Relaxed structures: Zr4In2N

Films of Zr4In2N were cut with (001), (110) or (101) faces. Each has the bulk's composition, and bare surfaces. Indices refer to the conventional cell of the ordered crystal (I41/amd). The in-plane lattice was held at the bulk's, and all atoms relaxed.

The (001) surface of Zr4In2N (I41/amd), 13.8 Å film, relaxed in r2SCAN:
14
Lattice="4.4082 0 0 0 4.4082 0 0 0 24.4808" pbc="T T F"
In 2.204 0 6.442
Zr 0 2.204 6.48
N 0 2.204 8.725
Zr 2.204 2.204 8.719
Zr 0 0 8.766
In 2.204 0 11.012
Zr 0 2.204 11.05
Zr 0 0 13.431
In 2.204 2.204 13.469
Zr 0 2.204 15.715
N 0 0 15.756
Zr 2.204 0 15.761
Zr 0 0 18.001
In 2.204 2.204 18.039

The (001) surface of Zr4In2N (I41/amd), 13.8 Å film, relaxed in PBEsol:
14
Lattice="4.3882 0 0 0 4.3882 0 0 0 24.4808" pbc="T T F"
In 2.194 0 6.556
Zr 0 2.194 6.591
Zr 0 0 8.844
N 0 2.194 8.8
Zr 2.194 2.194 8.792
In 2.194 0 11.042
Zr 0 2.194 11.081
Zr 0 0 13.4
In 2.194 2.194 13.439
Zr 0 2.194 15.637
N 0 0 15.681
Zr 2.194 0 15.689
Zr 0 0 17.889
In 2.194 2.194 17.925

The (110) surface of Zr4In2N (I41/amd), 7.8 Å film, relaxed in r2SCAN:
35
Lattice="6.2341 0 0 -3.1171 14.0905 0 0 0 19.2053" pbc="T T F"
In 1.501 4.593 6.499
Zr 4.553 4.95 6.522
N -1.559 7.045 6.473
Zr -1.436 9.141 6.522
In 1.617 9.497 6.499
Zr 4.768 0.08 6.55
Zr -1.651 14.01 6.55
In 3.041 2.276 7.875
In 0.076 11.815 7.875
N 0 0 8.043
Zr 0.06 6.946 7.96
Zr 3.057 7.145 7.96
Zr -0.1 2.379 8.173
Zr 3.217 11.712 8.173
Zr 1.559 0.021 9.603
Zr 1.559 4.717 9.603
In 4.676 4.86 9.603
N 1.559 7.045 9.603
In -1.559 9.231 9.603
Zr 1.559 9.374 9.603
Zr 1.559 14.069 9.603
Zr 3.217 2.379 11.032
Zr -0.1 11.712 11.032
N 3.117 0 11.163
Zr 3.057 6.946 11.246
Zr 0.06 7.145 11.246
In 0.076 2.276 11.33
In 3.041 11.815 11.33
Zr 4.583 0.08 12.655
In 1.617 4.593 12.707
Zr 4.798 4.95 12.683
N -1.559 7.045 12.732
Zr -1.681 9.141 12.683
In 1.501 9.497 12.707
Zr -1.466 14.01 12.655

The (110) surface of Zr4In2N (I41/amd), 7.8 Å film, relaxed in PBEsol:
35
Lattice="6.2059 0 0 -3.103 13.7893 0 0 0 19.2053" pbc="T T F"
In 1.495 4.491 6.522
N -1.551 6.895 6.462
In 1.608 9.299 6.522
Zr 4.744 0.087 6.565
Zr 4.541 4.818 6.551
Zr -1.438 8.971 6.551
Zr -1.641 13.702 6.565
In 3.029 2.231 7.898
In 0.074 11.558 7.898
Zr 0.05 6.801 7.97
Zr 3.053 6.988 7.97
N 0 0 8.052
Zr -0.103 2.322 8.18
Zr 3.206 11.467 8.18
Zr 1.551 0.027 9.603
Zr 1.551 4.621 9.603
In 4.654 4.757 9.603
N 1.551 6.895 9.603
In -1.551 9.032 9.603
Zr 1.551 9.168 9.603
Zr 1.551 13.763 9.603
Zr 3.206 2.322 11.026
Zr -0.103 11.467 11.026
N 3.103 0 11.153
Zr 3.053 6.801 11.236
Zr 0.05 6.988 11.236
In 0.074 2.231 11.307
In 3.029 11.558 11.307
Zr 4.564 0.087 12.641
Zr -1.461 13.702 12.641
In 1.608 4.491 12.683
Zr 4.768 4.818 12.655
N -1.551 6.895 12.743
Zr -1.665 8.971 12.655
In 1.495 9.299 12.683

The (101) surface of Zr4In2N (I41/amd), 8.7 Å film, relaxed in r2SCAN:
28
Lattice="14.4311 0.0358 0 -0.6841 4.3548 0 0 0 21.3035" pbc="T T F"
Zr 4.413 0.693 6.81
N 6.541 1.027 6.803
Zr 6.139 3.195 7.074
Zr 8.701 1.367 7.329
In 10.628 3.901 7.507
Zr 13.229 2.078 7.821
In 1.506 0.237 8.134
In 3.643 2.803 8.799
Zr 6.208 0.975 9.196
In 8.062 3.498 9.439
Zr 10.745 1.688 9.73
N 13.021 2.045 9.901
Zr 12.749 4.234 9.961
Zr 0.893 2.371 10.395
Zr 3.55 0.558 10.909
Zr 5.441 3.086 11.343
N 5.853 0.919 11.402
Zr 8.129 1.277 11.573
In 10.128 3.822 11.865
Zr 12.666 1.99 12.107
In 0.8 0.126 12.504
In 2.937 2.692 13.169
Zr 5.645 0.887 13.483
In 7.561 3.419 13.796
Zr 10.173 1.598 13.974
Zr 12.051 4.124 14.229
N 12.333 1.937 14.501
Zr 0.03 2.236 14.494

The (101) surface of Zr4In2N (I41/amd), 8.7 Å film, relaxed in PBEsol:
28
Lattice="14.1341 -0.0008 0 -0.681 4.3351 0 0 0 21.3035" pbc="T T F"
Zr 4.326 0.679 6.798
N 6.434 1.011 6.793
Zr 6.016 3.166 7.076
Zr 8.541 1.342 7.347
In 10.424 3.858 7.549
Zr 12.973 2.038 7.872
In 1.475 0.232 8.158
In 3.523 2.774 8.763
Zr 6.084 0.956 9.161
In 7.899 3.462 9.435
Zr 10.542 1.656 9.754
N 12.771 2.006 9.956
Zr 12.498 4.184 10.018
Zr 0.879 2.359 10.434
Zr 3.465 0.544 10.87
N 5.707 0.896 11.348
Zr 5.299 3.053 11.285
Zr 7.936 1.247 11.549
In 9.898 3.776 11.868
Zr 12.394 1.947 12.143
In 0.821 0.129 12.541
In 2.869 2.672 13.146
Zr 5.505 0.865 13.431
In 7.373 3.379 13.755
Zr 9.937 1.561 13.956
Zr 11.782 4.072 14.227
N 12.044 1.892 14.511
Zr 0.018 2.224 14.505
